Relaxed structures: P42/mnm SnO2(110) on I4/mmm Pr2O2Te(101)

4 cells of SnO2(110) on 3 of Pr2O2Te(101), with [1-1-2] along [1-3-1]; the film is strained by +1.1% and −4.6% in the plane and +1.9% along its normal. The learned potential PET-MAD placed the film on the substrate, for up to three pairs of terminations. DFT then relaxed up to 6 Å on each side of the interface, with the rest of the substrate held and the rest of the film rigid, and the same atoms of each slab alone.

The interface (126 O, 30 Pr, 48 Sn and 15 Te atoms), relaxed in r2SCAN+rVV10:
219
Lattice="-6.1176 -6.7977 0 6.1176 -6.7977 0 0 0 53.76" pbc="T T F"
Pr 0 -13.185 6.813
Pr -2.039 -6.388 6.813
Pr 2.039 -6.388 6.813
O -4.078 -5.381 6.951
O 0 -5.381 6.951
O 4.078 -5.381 6.951
Te -4.078 -8.828 7.881
Te 0.001 -8.828 7.881
Te 4.079 -8.828 7.881
O 0.001 -12.475 8.924
O -2.039 -5.677 8.924
O 2.04 -5.677 8.924
Pr -2.039 -11.298 9.185
Pr 2.039 -11.298 9.185
Pr 0 -4.501 9.185
Pr -2.039 -7.415 10.562
Pr 2.039 -7.415 10.562
Pr 0 -0.618 10.562
O -4.078 -6.227 10.867
O 0 -6.227 10.867
O 4.079 -6.227 10.867
Te 0 -9.925 11.863
Te -2.039 -3.127 11.863
Te 2.039 -3.127 11.863
O -2.039 -6.832 12.835
O 2.039 -6.832 12.835
O 0 -0.034 12.835
Pr -4.078 -5.705 13.19
Pr 0 -5.705 13.19
Pr 4.078 -5.705 13.19
Pr -2.039 -8.571 14.426
Pr 2.039 -8.571 14.426
Pr 0 -1.773 14.426
O -4.078 -7.444 14.78
O 0 -7.444 14.78
O 4.078 -7.444 14.78
Te 0 -11.148 15.753
Te -2.039 -4.351 15.753
Te 2.039 -4.351 15.753
O -2.039 -8.055 16.726
O 2.039 -8.055 16.726
O 0 -1.258 16.726
Pr -4.078 -6.928 17.08
Pr 0 -6.929 17.08
Pr 4.078 -6.928 17.08
Pr -2.039 -9.794 18.317
Pr 2.039 -9.794 18.317
Pr 0 -2.996 18.317
O -4.078 -8.667 18.671
O 0 -8.667 18.671
O 4.078 -8.667 18.671
Te 0 -12.372 19.644
Te -2.039 -5.574 19.644
Te 2.039 -5.574 19.644
O -2.044 -9.289 20.63
O 2.035 -9.288 20.625
O 0.013 -2.492 20.629
Pr -4.075 -8.128 20.972
Pr -0.003 -8.132 20.962
Pr 4.082 -8.137 20.955
Pr -2.052 -10.92 22.411
Pr 2.031 -10.925 22.396
Pr 0.029 -4.12 22.413
O -0.006 -9.797 22.598
O -2.032 -3.027 22.562
O 2.046 -2.961 22.649
Te 0 -13.491 23.544
Te 2.041 -6.699 23.539
Te -2.032 -6.69 23.552
O -2.041 -10.216 24.622
O 2.037 -10.162 24.606
O 0.014 -3.384 24.624
Pr -0.025 -9.125 24.839
Pr -2.024 -2.323 24.785
Pr 2.062 -2.315 24.921
O -2.333 -8.346 27.033
O 0.727 -8.334 27.041
O 3.824 -8.325 27.048
O 0.802 -1.544 27.038
O -0.769 -10.433 28.182
O 2.287 -10.42 28.238
O -0.777 -3.627 28.217
O 2.283 -3.64 28.167
Sn -0.799 -8.312 28.335
Sn 2.276 -8.317 28.32
O -3.83 -6.21 28.292
O -0.783 -6.216 28.268
O 2.282 -6.226 28.254
O 5.355 -6.224 28.276
Sn -0.75 -1.519 28.321
Sn -3.823 -8.306 28.372
Sn 0.758 -11.715 28.53
Sn -2.304 -4.914 28.537
Sn 0.753 -4.925 28.511
Sn 3.816 -4.927 28.498
O 0.746 -8.322 29.729
O 3.819 -8.32 29.723
O 0.756 -1.532 29.748
O -2.299 -8.332 29.758
O 0.755 -11.69 30.529
O -2.301 -4.897 30.534
O 0.757 -4.893 30.517
O 3.815 -4.888 30.51
O -0.772 -9.642 31.844
O 2.286 -9.642 31.833
Sn -2.301 -8.302 31.846
Sn 0.757 -8.302 31.825
Sn 3.815 -8.302 31.818
O -3.832 -6.96 31.83
O -0.772 -6.958 31.832
O 2.286 -6.958 31.822
O 5.344 -6.958 31.828
O -0.774 -2.844 31.84
O 2.286 -2.844 31.843
Sn 0.755 -1.504 31.839
Sn -0.776 -11.698 31.891
Sn -3.833 -4.9 31.897
Sn -0.77 -4.9 31.895
Sn 2.287 -4.9 31.887
O 0.757 -11.698 33.197
O -2.302 -4.9 33.197
O 0.756 -4.9 33.197
O 3.815 -4.9 33.197
O -2.302 -8.306 33.933
O 0.757 -8.306 33.933
O 3.816 -8.306 33.933
O 0.757 -1.508 33.933
Sn 0.756 -11.701 35.277
O -0.773 -10.373 35.276
O 2.286 -10.373 35.276
Sn -3.832 -8.302 35.276
Sn -0.773 -8.302 35.276
Sn 2.286 -8.302 35.276
O -3.832 -6.232 35.277
O -0.774 -6.232 35.277
O 2.285 -6.232 35.277
O 5.344 -6.232 35.277
Sn -2.303 -4.904 35.277
Sn 0.756 -4.904 35.277
Sn 3.815 -4.904 35.277
O -0.773 -3.575 35.276
O 2.286 -3.575 35.276
Sn -0.773 -1.504 35.276
O -2.302 -8.299 36.62
O 0.756 -8.299 36.62
O 3.815 -8.299 36.62
O 0.757 -1.501 36.62
O 0.757 -11.704 37.356
O -2.302 -4.907 37.356
O 0.757 -4.907 37.356
O 3.816 -4.907 37.356
Sn -0.773 -11.701 38.699
O -0.774 -9.63 38.7
O 2.285 -9.63 38.7
Sn -2.303 -8.302 38.699
Sn 0.756 -8.302 38.699
Sn 3.815 -8.302 38.699
O -3.832 -6.974 38.699
O -0.773 -6.974 38.699
O 2.286 -6.974 38.699
O 5.345 -6.974 38.699
Sn -3.832 -4.903 38.699
Sn -0.773 -4.903 38.699
Sn 2.286 -4.903 38.699
O -0.774 -2.833 38.7
O 2.285 -2.833 38.7
Sn 0.756 -1.505 38.699
O 0.757 -11.698 40.043
O -2.302 -4.9 40.043
O 0.756 -4.9 40.043
O 3.815 -4.9 40.043
O -2.302 -8.306 40.779
O 0.757 -8.306 40.779
O 3.816 -8.306 40.779
O 0.757 -1.508 40.779
O -0.773 -10.362 42.124
O 2.286 -10.362 42.124
Sn -3.832 -8.306 42.072
Sn -0.773 -8.306 42.072
Sn 2.286 -8.306 42.072
O -3.832 -6.25 42.112
O -0.774 -6.25 42.112
O 2.285 -6.25 42.112
O 5.344 -6.25 42.112
O -0.773 -3.565 42.124
O 2.286 -3.565 42.124
Sn -0.773 -1.509 42.072
Sn 0.756 -11.706 42.169
Sn -2.303 -4.908 42.169
Sn 0.756 -4.908 42.169
Sn 3.815 -4.908 42.169
O -2.302 -8.301 43.423
O 0.756 -8.301 43.423
O 3.815 -8.301 43.423
O 0.756 -1.504 43.423
O 0.758 -11.714 44.235
O -2.301 -4.916 44.235
O 0.758 -4.916 44.235
O 3.817 -4.916 44.235
Sn -2.302 -8.312 45.423
Sn 0.757 -8.312 45.423
Sn 3.816 -8.312 45.423
Sn 0.757 -1.514 45.423
Sn -0.773 -11.711 45.7
O -0.772 -9.584 45.696
O 2.287 -9.584 45.696
O -3.831 -7.042 45.712
O -0.772 -7.042 45.712
O 2.287 -7.042 45.712
O 5.346 -7.042 45.712
Sn -3.832 -4.913 45.7
Sn -0.773 -4.913 45.7
Sn 2.286 -4.913 45.7
O -0.772 -2.787 45.696
O 2.287 -2.787 45.696
O 0.757 -11.702 46.917
O -2.302 -4.905 46.917
O 0.756 -4.905 46.917
O 3.815 -4.905 46.917

The strained slab of P42/mnm SnO2(110) alone (96 O and 48 Sn atoms), relaxed in r2SCAN+rVV10:
144
Lattice="-6.1176 -6.7977 0 6.1176 -6.7977 0 0 0 33.6" pbc="T T F"
O -2.299 -8.29 6.87
O 0.76 -8.29 6.87
O 3.819 -8.29 6.871
O 0.76 -1.493 6.87
O -0.769 -10.415 8.102
O 2.29 -10.415 8.102
Sn -3.828 -8.288 8.086
Sn -0.77 -8.288 8.086
Sn 2.289 -8.288 8.086
O -3.828 -6.161 8.097
O -0.769 -6.161 8.096
O 2.289 -6.161 8.096
O 5.348 -6.161 8.096
O -0.769 -3.618 8.102
O 2.289 -3.617 8.102
Sn -0.769 -1.491 8.086
Sn 0.76 -11.688 8.366
Sn -2.299 -4.89 8.366
Sn 0.76 -4.89 8.366
Sn 3.819 -4.89 8.366
O -2.299 -8.286 9.558
O 0.76 -8.286 9.557
O 3.819 -8.286 9.557
O 0.76 -1.488 9.557
O 0.76 -11.69 10.362
O -2.299 -4.892 10.362
O 0.76 -4.892 10.362
O 3.819 -4.892 10.362
Sn -2.299 -8.288 11.613
Sn 0.76 -8.288 11.613
Sn 3.819 -8.288 11.613
Sn 0.76 -1.49 11.613
Sn -0.769 -11.687 11.715
O -0.77 -9.633 11.672
O 2.289 -9.633 11.672
O -3.829 -6.944 11.678
O -0.77 -6.944 11.678
O 2.289 -6.943 11.678
O 5.348 -6.944 11.678
Sn -3.828 -4.889 11.715
Sn -0.769 -4.889 11.715
Sn 2.29 -4.889 11.715
O -0.77 -2.835 11.672
O 2.289 -2.835 11.672
O 0.76 -11.684 13.009
O -2.299 -4.886 13.009
O 0.76 -4.886 13.009
O 3.819 -4.886 13.009
O -2.298 -8.291 13.745
O 0.76 -8.291 13.745
O 3.819 -8.291 13.745
O 0.76 -1.494 13.745
Sn 0.76 -11.687 15.089
O -0.769 -10.359 15.088
O 2.289 -10.359 15.088
Sn -3.828 -8.288 15.089
Sn -0.769 -8.288 15.089
Sn 2.29 -8.288 15.089
O -3.829 -6.218 15.089
O -0.77 -6.218 15.089
O 2.289 -6.218 15.089
O 5.348 -6.218 15.089
Sn -2.299 -4.889 15.089
Sn 0.76 -4.889 15.089
Sn 3.819 -4.889 15.089
O -0.769 -3.561 15.088
O 2.289 -3.561 15.088
Sn -0.769 -1.49 15.089
O -2.298 -8.285 16.432
O 0.76 -8.285 16.432
O 3.819 -8.285 16.432
O 0.76 -1.487 16.432
O 0.76 -11.69 17.168
O -2.298 -4.893 17.168
O 0.76 -4.893 17.168
O 3.819 -4.893 17.168
Sn -0.769 -11.687 18.511
O -0.77 -9.616 18.512
O 2.289 -9.616 18.512
Sn -2.299 -8.288 18.511
Sn 0.76 -8.288 18.511
Sn 3.819 -8.288 18.511
O -3.828 -6.96 18.511
O -0.769 -6.96 18.511
O 2.289 -6.96 18.511
O 5.348 -6.96 18.511
Sn -3.828 -4.889 18.511
Sn -0.769 -4.889 18.511
Sn 2.29 -4.889 18.511
O -0.77 -2.819 18.512
O 2.289 -2.819 18.512
Sn 0.76 -1.49 18.511
O 0.76 -11.684 19.855
O -2.299 -4.886 19.855
O 0.76 -4.886 19.855
O 3.819 -4.886 19.855
O -2.298 -8.291 20.59
O 0.76 -8.291 20.59
O 3.819 -8.291 20.59
O 0.76 -1.494 20.59
O -0.769 -10.348 21.936
O 2.289 -10.348 21.936
Sn -3.828 -8.292 21.884
Sn -0.769 -8.292 21.884
Sn 2.289 -8.292 21.884
O -3.828 -6.236 21.924
O -0.77 -6.236 21.924
O 2.289 -6.236 21.924
O 5.348 -6.236 21.924
O -0.769 -3.55 21.936
O 2.289 -3.55 21.936
Sn -0.769 -1.494 21.884
Sn 0.76 -11.692 21.981
Sn -2.299 -4.894 21.981
Sn 0.76 -4.894 21.981
Sn 3.818 -4.894 21.981
O -2.299 -8.287 23.235
O 0.76 -8.287 23.235
O 3.819 -8.287 23.235
O 0.76 -1.49 23.235
O 0.762 -11.699 24.047
O -2.297 -4.902 24.047
O 0.762 -4.902 24.047
O 3.821 -4.902 24.047
Sn -2.298 -8.298 25.235
Sn 0.761 -8.298 25.235
Sn 3.819 -8.298 25.235
Sn 0.761 -1.5 25.235
Sn -0.769 -11.697 25.512
O -0.768 -9.57 25.508
O 2.291 -9.57 25.508
O -3.827 -7.028 25.524
O -0.768 -7.028 25.524
O 2.291 -7.028 25.524
O 5.349 -7.028 25.524
Sn -3.828 -4.899 25.512
Sn -0.769 -4.899 25.512
Sn 2.29 -4.899 25.512
O -0.768 -2.772 25.508
O 2.291 -2.772 25.508
O 0.76 -11.688 26.729
O -2.299 -4.891 26.729
O 0.76 -4.891 26.729
O 3.819 -4.891 26.729
